Relaxed structures: P-3m1 PdTe2(0001) on I4/m Ti5Se4(110)

7 cells of PdTe2(0001) on 4 of Ti5Se4(110), with [1-100] along [001]; the film is strained by −0.8% and −3.8% in the plane and +3.2% along its normal. The learned potential PET-MAD placed the film on the substrate, for up to three pairs of terminations. DFT then relaxed up to 6 Å on each side of the interface, with the rest of the substrate held and the rest of the film rigid, and the same atoms of each slab alone.

The interface (21 Pd, 32 Se, 42 Te and 40 Ti atoms), relaxed in r2SCAN+rVV10:
135
Lattice="6.9694 0 0 3.4847 13.6585 0 0 0 40.96" pbc="T T F"
Se 3.484 1.457 6.766
Se 6.968 1.457 6.766
Se 5.226 8.286 6.766
Se 8.711 8.286 6.766
Ti 3.483 6.422 7.07
Ti 6.968 6.422 7.07
Ti 5.225 13.251 7.07
Ti 8.71 13.251 7.07
Se 1.742 4.587 7.513
Se 5.226 4.587 7.513
Se 3.484 11.417 7.513
Se 6.969 11.417 7.513
Ti 1.742 2.245 8.538
Ti 5.227 2.245 8.538
Ti 3.484 9.075 8.538
Ti 6.969 9.075 8.538
Ti 3.486 0.012 9.042
Ti 6.97 0.012 9.042
Ti 5.228 6.841 9.042
Ti 8.713 6.841 9.042
Ti 3.484 4.64 9.447
Ti 6.969 4.64 9.447
Ti 5.227 11.469 9.447
Ti 8.711 11.469 9.447
Se 3.483 2.273 10.467
Se 6.968 2.273 10.467
Se 5.226 9.102 10.467
Se 8.71 9.102 10.467
Ti 1.742 0.447 11.201
Ti 5.227 0.447 11.201
Ti 3.485 7.276 11.201
Ti 6.969 7.276 11.201
Se 1.742 5.36 11.256
Se 5.227 5.36 11.256
Se 3.485 12.189 11.256
Se 6.969 12.189 11.256
Se 1.739 1.476 13.572
Se 5.231 1.475 13.575
Ti 1.762 6.386 13.614
Ti 5.233 6.388 13.615
Se 3.498 8.308 13.561
Se 6.983 8.289 13.563
Ti 3.486 13.219 13.632
Ti 6.97 13.221 13.623
Se 3.499 4.574 14.313
Se 6.986 4.58 14.334
Se 5.227 11.406 14.35
Se 8.715 11.408 14.354
Ti 3.483 2.204 15.384
Ti 6.972 2.206 15.412
Ti 5.291 9.019 15.379
Ti 8.686 9.018 15.375
Ti 1.712 0.016 15.813
Ti 5.257 0.016 15.819
Ti 3.507 6.847 15.798
Ti 6.994 6.835 15.835
Ti 1.782 4.609 16.23
Ti 5.223 4.617 16.223
Ti 6.966 11.432 16.25
Ti 3.489 11.461 16.282
Se 3.51 9.072 17.198
Se 1.741 2.228 17.312
Se 5.218 2.245 17.306
Se 6.998 9.055 17.331
Ti 3.498 0.458 18.001
Se 6.992 5.295 17.953
Se 3.521 5.407 17.972
Se 5.221 12.248 18.012
Se 8.703 12.217 18.011
Ti 8.773 7.316 18.224
Ti 6.932 0.516 18.264
Ti 5.286 7.309 18.255
Te 3.658 8.336 20.335
Te 7.175 6.883 20.549
Te 6.936 2.554 20.624
Te 3.49 0.752 20.697
Te 3.458 12.572 20.847
Te 3.455 4.541 20.934
Te 6.999 10.55 20.854
Pd 8.095 4.66 22.137
Pd 1.213 0.78 22.235
Pd 4.708 2.634 22.226
Pd 4.53 6.575 22.191
Pd 4.679 10.53 22.16
Pd 8.056 8.641 22.309
Pd 8.159 12.51 22.256
Te 2.393 2.732 23.617
Te 5.836 4.698 23.553
Te 2.186 6.646 23.631
Te 5.638 8.532 23.601
Te 9.376 10.506 23.602
Te 5.899 0.757 23.68
Te 5.889 12.509 23.674
Te 3.558 0.751 26.063
Te 7.042 2.703 26.063
Te 3.557 4.654 26.063
Te 7.042 6.605 26.063
Te 3.558 8.556 26.063
Te 7.042 10.507 26.063
Te 3.558 12.459 26.063
Pd 1.259 0.753 27.488
Pd 4.744 2.704 27.488
Pd 1.259 4.655 27.488
Pd 4.744 6.607 27.488
Pd 8.228 8.558 27.488
Pd 4.744 10.509 27.488
Pd 8.228 12.46 27.488
Te 5.932 0.754 28.915
Te 2.447 2.705 28.915
Te 5.932 4.656 28.915
Te 2.447 6.608 28.915
Te 5.932 8.559 28.915
Te 9.416 10.51 28.915
Te 5.932 12.461 28.915
Te 3.637 0.745 31.418
Te 7.122 2.696 31.418
Te 3.637 4.647 31.418
Te 7.122 6.599 31.418
Te 3.637 8.55 31.418
Te 7.122 10.501 31.418
Te 3.637 12.452 31.418
Pd 1.342 0.746 32.819
Pd 4.827 2.697 32.819
Pd 1.342 4.648 32.819
Pd 4.827 6.599 32.819
Pd 8.312 8.55 32.819
Pd 4.827 10.502 32.819
Pd 8.312 12.453 32.819
Te 6.019 0.746 34.248
Te 2.534 2.697 34.248
Te 6.018 4.648 34.248
Te 2.534 6.599 34.248
Te 6.019 8.551 34.248
Te 9.503 10.502 34.248
Te 6.019 12.453 34.248

The strained slab of P-3m1 PdTe2(0001) alone (21 Pd and 42 Te atoms), relaxed in r2SCAN+rVV10:
63
Lattice="6.9694 0 0 3.4847 13.6585 0 0 0 26.88" pbc="T T F"
Te 3.51 0.773 6.682
Te 6.994 2.724 6.682
Te 3.51 4.675 6.681
Te 6.993 6.627 6.683
Te 3.509 8.576 6.681
Te 6.994 10.53 6.681
Te 3.51 12.48 6.683
Pd 1.215 0.773 8.11
Pd 4.699 2.725 8.11
Pd 1.215 4.676 8.11
Pd 4.698 6.627 8.11
Pd 8.184 8.58 8.109
Pd 4.699 10.528 8.109
Pd 8.184 12.48 8.11
Te 5.887 0.773 9.508
Te 2.401 2.724 9.509
Te 5.887 4.676 9.508
Te 2.402 6.628 9.508
Te 5.888 8.577 9.508
Te 9.372 10.529 9.509
Te 5.886 12.479 9.508
Te 3.602 0.772 12.014
Te 7.087 2.724 12.014
Te 3.602 4.675 12.014
Te 7.087 6.626 12.014
Te 3.602 8.577 12.014
Te 7.087 10.528 12.014
Te 3.602 12.48 12.014
Pd 1.304 0.774 13.439
Pd 4.788 2.725 13.439
Pd 1.304 4.677 13.439
Pd 4.788 6.628 13.439
Pd 8.273 8.579 13.439
Pd 4.788 10.53 13.439
Pd 8.273 12.482 13.439
Te 5.976 0.775 14.865
Te 2.491 2.726 14.865
Te 5.976 4.678 14.865
Te 2.491 6.629 14.865
Te 5.976 8.58 14.865
Te 9.461 10.531 14.865
Te 5.976 12.483 14.865
Te 3.682 0.766 17.369
Te 7.166 2.717 17.369
Te 3.682 4.669 17.369
Te 7.166 6.62 17.369
Te 3.682 8.571 17.369
Te 7.166 10.522 17.369
Te 3.682 12.473 17.369
Pd 1.387 0.767 18.769
Pd 4.872 2.718 18.769
Pd 1.387 4.669 18.769
Pd 4.872 6.62 18.769
Pd 8.356 8.572 18.769
Pd 4.872 10.523 18.769
Pd 8.356 12.474 18.769
Te 6.063 0.767 20.199
Te 2.578 2.718 20.199
Te 6.063 4.669 20.199
Te 2.578 6.621 20.199
Te 6.063 8.572 20.199
Te 9.548 10.523 20.199
Te 6.063 12.474 20.199
